Relaxed surfaces of GeMoVBi3O12 (Cc)

Miller indices refer to the conventional cell with roughly a = 16.4 Å, b = 11.7 Å, c = 5.2 Å, beta = 108.4°. A slab's termination, or an adsorbate's site, needn't be the most stable one. Unless it was free, the lattice is the bulk crystal's, which may come from another functional.

A (010) slab (12 Bi, 4 Ge, 4 Mo, 48 O and 4 V atoms), relaxed in r2SCAN:
72
Lattice="5.1839 0 0 0.0789 15.605 0 0 0 25.2113" pbc="T T F"
O 4.756 4.242 7.224
O 3.196 11.472 7.201
O 4.622 9.116 7.319
O 3.023 1.306 7.45
O 3.06 6.302 7.541
O 4.789 14.459 7.532
Bi 1.497 2.527 8.326
V 4.011 5.158 8.329
Mo 3.935 10.373 8.289
Bi 1.188 13.211 8.286
Ge 3.817 0.073 8.387
Bi 1.425 7.685 8.427
O 0.151 11.264 9.056
O 2.866 4.09 9.224
O 0.171 6.026 9.23
O 2.56 9.552 9.233
O 2.512 14.842 9.217
O 4.981 0.939 9.446
O 2.814 12.169 10.074
O 2.397 1.771 10.223
O 0.142 3.458 10.214
O 2.575 7.054 10.243
O 5.179 8.666 10.163
O 0.205 13.683 10.208
Mo 3.907 2.626 10.945
Bi 1.341 15.488 11.039
Ge 3.918 7.869 11.123
V 3.974 12.925 11.06
Bi 1.262 5.412 11.19
Bi 1.355 10.303 11.199
O 3.249 14.193 11.929
O 3.247 3.874 11.99
O 4.679 6.537 12.012
O 4.532 1.43 12.052
O 3.119 9.119 12.083
O 4.614 11.709 12.053
O 0.527 9.119 13.128
O 1.94 1.43 13.159
O 0.655 3.874 13.221
O 2.087 6.537 13.2
O 2.022 11.709 13.158
O 0.657 14.193 13.282
Bi 3.854 5.412 14.021
Bi 3.947 10.303 14.012
Ge 1.326 7.869 14.088
V 1.382 12.925 14.152
Bi 3.933 15.488 14.172
Mo 1.315 2.626 14.266
O 4.989 1.771 14.988
O 2.734 3.458 14.997
O 5.167 7.054 14.968
O 2.587 8.666 15.048
O 2.797 13.683 15.004
O 0.222 12.169 15.138
O 2.389 0.939 15.765
O 0.274 4.09 15.988
O 2.763 6.026 15.981
O 5.152 9.552 15.978
O 5.104 14.842 15.995
O 2.743 11.264 16.156
Ge 1.225 0.073 16.825
Bi 4.017 7.685 16.784
Bi 4.089 2.527 16.885
V 1.419 5.158 16.883
Mo 1.343 10.373 16.922
Bi 3.78 13.211 16.926
O 0.468 6.302 17.671
O 2.197 14.459 17.68
O 0.431 1.306 17.761
O 2.03 9.116 17.892
O 2.164 4.242 17.987
O 0.604 11.472 18.011

A (010) slab (12 Bi, 4 Ge, 4 Mo, 48 O and 4 V atoms), relaxed in r2SCAN:
72
Lattice="5.1839 0 0 0.0789 15.605 0 0 0 25.3672" pbc="T T F"
O 0.321 4.593 7.301
O 2.496 11.163 7.279
O 0.297 9.5 7.384
O 2.461 0.945 7.532
O 0.085 14.899 7.514
O 2.697 5.848 7.591
Ge 1.255 0.083 8.427
V 1.372 5.135 8.39
Mo 1.394 10.41 8.354
Bi 4.044 13.385 8.383
Bi 3.721 2.406 8.452
Bi 3.937 7.489 8.481
O 0.444 11.785 9.171
O 2.041 3.696 9.27
O 0.555 6.469 9.274
O 2.331 9.147 9.334
O 2.179 14.379 9.307
O 0.384 1.264 9.445
O 3.054 11.683 10.106
O 4.826 9.082 10.168
O 3.084 1.376 10.327
O 4.643 3.927 10.32
O 3.219 6.522 10.345
O 4.676 14.266 10.329
Mo 3.878 10.371 11.023
Bi 1.219 2.518 11.095
Bi 1.394 13.202 11.133
Ge 3.864 0.041 11.222
V 3.962 5.185 11.259
Bi 1.306 7.701 11.372
O 5.089 11.162 11.993
O 2.646 9.644 12.069
O 2.589 14.91 12.097
O 5.128 0.745 12.213
O 2.743 4.525 12.187
O 0.075 5.897 12.18
O 5.167 8.548 13.154
O 2.783 12.328 13.18
O 0.115 13.699 13.187
O 2.607 1.842 13.298
O 2.55 7.108 13.271
O 5.05 3.359 13.374
Bi 1.346 15.504 13.995
Ge 3.903 7.843 14.145
V 4.002 12.988 14.108
Bi 1.354 5.399 14.234
Mo 3.839 2.569 14.344
Bi 1.259 10.32 14.272
O 4.636 6.463 15.038
O 3.123 9.178 15.04
O 4.682 11.729 15.047
O 3.259 14.324 15.022
O 4.787 1.279 15.199
O 3.015 3.88 15.261
O 0.423 9.066 15.922
O 2.291 1.344 16.033
O 2.139 6.577 16.061
O 2.081 11.499 16.098
O 0.594 14.271 16.093
O 0.405 3.983 16.196
Ge 1.295 7.885 16.94
Bi 3.76 10.209 16.916
Bi 3.977 15.291 16.886
Mo 1.355 2.608 17.013
Bi 4.004 5.582 16.985
V 1.411 12.938 16.977
O 2.5 8.748 17.835
O 2.736 13.651 17.776
O 0.045 7.096 17.853
O 0.258 1.698 17.983
O 2.456 3.361 18.088
O 0.36 12.396 18.066

A (310) slab (18 Bi, 6 Ge, 6 Mo, 72 O and 6 V atoms), relaxed in r2SCAN with the first 36 atoms held:
108
Lattice="5.1839 0 0 -2.5525 19.0854 0 0 0 27.9734" pbc="T T F"
Bi 3.817 7.201 12.037
Bi 1.274 0.625 12.115
O -0.078 5.059 12.26
O 2.762 11.498 12.253
Bi 1.268 13.614 12.355
O -0.099 17.743 12.373
O 2.035 15.907 12.536
O 2 3.131 12.578
O -0.609 9.484 12.559
O 4.592 2.169 13.01
O 1.983 8.522 12.989
O -0.557 14.826 13.021
Mo 1.276 4.558 13.334
V -1.261 10.885 13.313
Ge 1.269 17.246 13.405
O 2.602 5.674 13.711
O 0.093 11.994 13.655
O 2.509 18.465 13.724
O 2.514 0.647 14.236
O 0.17 6.952 14.289
O 2.493 13.482 14.282
V 1.331 8.152 14.537
Mo 3.868 1.783 14.577
Ge -1.323 14.583 14.598
O 3.158 10.606 14.825
O 0.541 4.127 14.882
O 0.494 16.88 14.959
O 3.133 3.224 15.286
O 0.566 9.466 15.335
O -2.098 15.986 15.36
O 2.685 7.668 15.592
Bi 1.313 11.979 15.578
O 0.01 1.32 15.661
O -0.083 14.01 15.72
Bi -1.327 18.141 15.686
Bi 3.86 5.62 15.936
O 0.526 3.205 7.439
O 2.841 9.535 7.41
O 0.352 15.869 7.352
Bi 1.372 11.006 7.62
Bi 3.865 5.386 7.676
Bi -1.255 17.967 7.716
O -0.549 7.369 7.841
O 1.968 0.903 7.91
O 1.939 13.575 7.856
O 2.081 6.308 8.328
O -0.632 12.733 8.286
O 2.075 18.993 8.359
V 1.449 2.447 8.529
Mo 1.37 15.087 8.523
Ge 3.876 8.728 8.578
O 2.875 3.489 8.812
O 2.772 16.217 8.809
O 0.057 9.885 8.917
O -0.182 5.109 9.522
O 2.412 11.294 9.48
O -0.087 17.703 9.516
Ge 1.262 6.138 9.849
Mo -1.368 12.455 9.814
V 1.292 18.777 9.844
O 0.584 2.269 10.048
O 0.489 14.843 10.077
O 3.092 8.501 10.167
O 3.08 13.916 10.531
O 3.187 1.061 10.6
O 0.495 7.529 10.656
Bi 3.946 3.486 10.77
O -0.066 11.948 10.881
O 2.539 18.219 10.903
O 2.445 5.547 11.018
Bi 1.269 9.605 11.028
Bi -1.304 16.145 11.199
Bi 1.254 15.771 16.789
O 2.808 0.964 16.91
Bi 3.879 9.126 16.939
O 2.622 13.507 17.035
Bi 1.258 3.017 17.095
O -0.03 7.186 17.074
O 2.006 5.275 17.242
O 1.992 17.913 17.21
O -0.526 11.56 17.386
O 4.594 4.115 17.837
O -0.599 16.903 17.79
O 2.071 10.565 17.873
V 3.934 0.285 17.981
Ge 1.28 6.616 18.129
Mo -1.261 12.991 18.124
O 0.218 1.294 18.352
O 2.685 7.696 18.431
O 0.1 14.178 18.484
O 2.316 2.898 19.106
O -0.259 9.265 19.101
O 2.501 15.528 19.136
O 3.162 0.071 19.407
Ge 3.825 3.851 19.427
Mo 1.131 10.404 19.402
V -1.313 16.681 19.36
O 3.113 12.726 19.634
O 0.533 6.454 19.69
O 0.528 11.968 19.995
O -1.893 18.072 20.003
O 3.171 5.303 20.121
Bi 3.859 7.27 20.248
Bi 1.138 1.445 20.259
Bi 1.194 14.319 20.323
O 4.779 2.919 20.545
O -0.23 15.966 20.503
O 2.095 9.689 20.622

A (11-1) slab (18 Bi, 6 Ge, 6 Mo, 72 O and 6 V atoms), relaxed in r2SCAN with the first 36 atoms held:
108
Lattice="10.055 0 0 -2.0342 9.8678 0 0 0 27.6942" pbc="T T F"
Bi 6.684 8.416 12.024
Bi 4.849 2.008 12.059
O 5.188 4.294 12.109
Bi 1.005 5.032 12.051
O 9.207 1.127 12.242
O 1.078 7.615 12.178
O 4.847 7.053 12.328
O 2.819 0.574 12.405
O 8.846 3.824 12.649
O 1.493 2.924 12.791
O 7.39 6.194 12.801
O 3.278 9.341 12.986
Ge 4.566 5.532 13.217
V 8.534 2.299 13.302
Mo 0.524 8.886 13.273
O 6.83 2.2 13.507
O -1.22 8.755 13.535
O 2.832 5.52 13.57
O 3.964 2.773 14.076
O -0.151 6.088 14.142
O 5.793 9.284 14.099
Ge 2.224 2.642 14.394
Mo 8.165 5.908 14.4
V 4.113 9.222 14.448
O 5.431 5.333 14.746
O 1.309 8.57 14.832
O 9.288 2.002 14.89
O 1.955 1.053 15.123
O 7.951 4.368 15.254
O 3.859 7.689 15.324
O 5.563 0.627 15.445
Bi 5.742 3.081 15.521
O 1.489 3.855 15.453
O 7.568 7.182 15.472
Bi 1.994 6.223 15.581
Bi 7.84 9.811 15.671
O 5.929 5.918 7.239
O 2.072 9.311 7.188
O 0.006 2.912 7.439
Bi 6.116 3.815 7.521
Bi 9.902 0.075 7.576
Bi 2.305 6.546 7.572
O 4.26 2.208 7.667
O 6.157 8.734 7.768
O 0.274 5.598 7.969
O -1.285 7.937 8.024
O 2.907 4.618 8.122
O 6.834 1.297 8.29
Mo 3.77 0.671 8.354
Ge 5.777 7.178 8.442
V -0.298 4.066 8.53
O 1.955 0.663 8.618
O 7.975 4.151 8.671
O 4.018 7.248 8.837
O 1.317 7.615 9.292
O 9.281 0.906 9.439
O 5.301 4.252 9.436
Mo -0.479 7.504 9.561
V 7.51 1.004 9.744
Ge 3.519 4.26 9.717
O 4.598 0.275 9.905
O 6.639 6.891 9.975
O 0.456 3.6 10.094
O 3.232 2.682 10.442
O -0.807 5.998 10.434
O 5.125 9.342 10.637
O 7.004 2.276 10.742
O -1.011 8.751 10.655
Bi 7.089 4.784 10.848
O 2.814 5.473 10.782
Bi 1.163 1.617 10.891
Bi 3.287 7.994 10.88
Bi 3.538 0.195 16.81
O 3.861 2.673 16.787
Bi -0.343 3.382 16.765
Bi 5.401 6.724 16.818
O 5.807 9.421 16.933
O -0.339 6.014 17.011
O 3.563 5.425 17.059
O -0.5 8.8 17.093
O 7.556 2.249 17.408
O 0.237 1.346 17.523
O 2.089 7.901 17.737
O 6.161 4.647 17.798
Ge 3.264 3.884 17.901
V 7.18 0.716 17.996
Mo -0.828 7.313 18.093
O 1.48 3.987 18.156
O 5.417 0.742 18.286
O 7.409 7.169 18.351
O 2.709 0.823 18.862
O 4.732 7.561 18.87
Ge 0.939 0.958 19.129
O 8.842 4.227 19.145
V 2.93 7.564 19.233
Mo 7.014 4.267 19.349
O 7.876 0.376 19.52
O 3.81 3.459 19.498
O -0.047 6.954 19.581
O -1.619 9.221 19.588
O 2.524 6.055 19.861
Bi 4.439 1.453 20.072
O 6.457 2.777 20.084
Bi 0.854 4.386 20.13
Bi 6.526 8.259 20.066
O 0.749 2.22 20.307
O 2.68 8.778 20.332
O 6.687 5.519 20.483
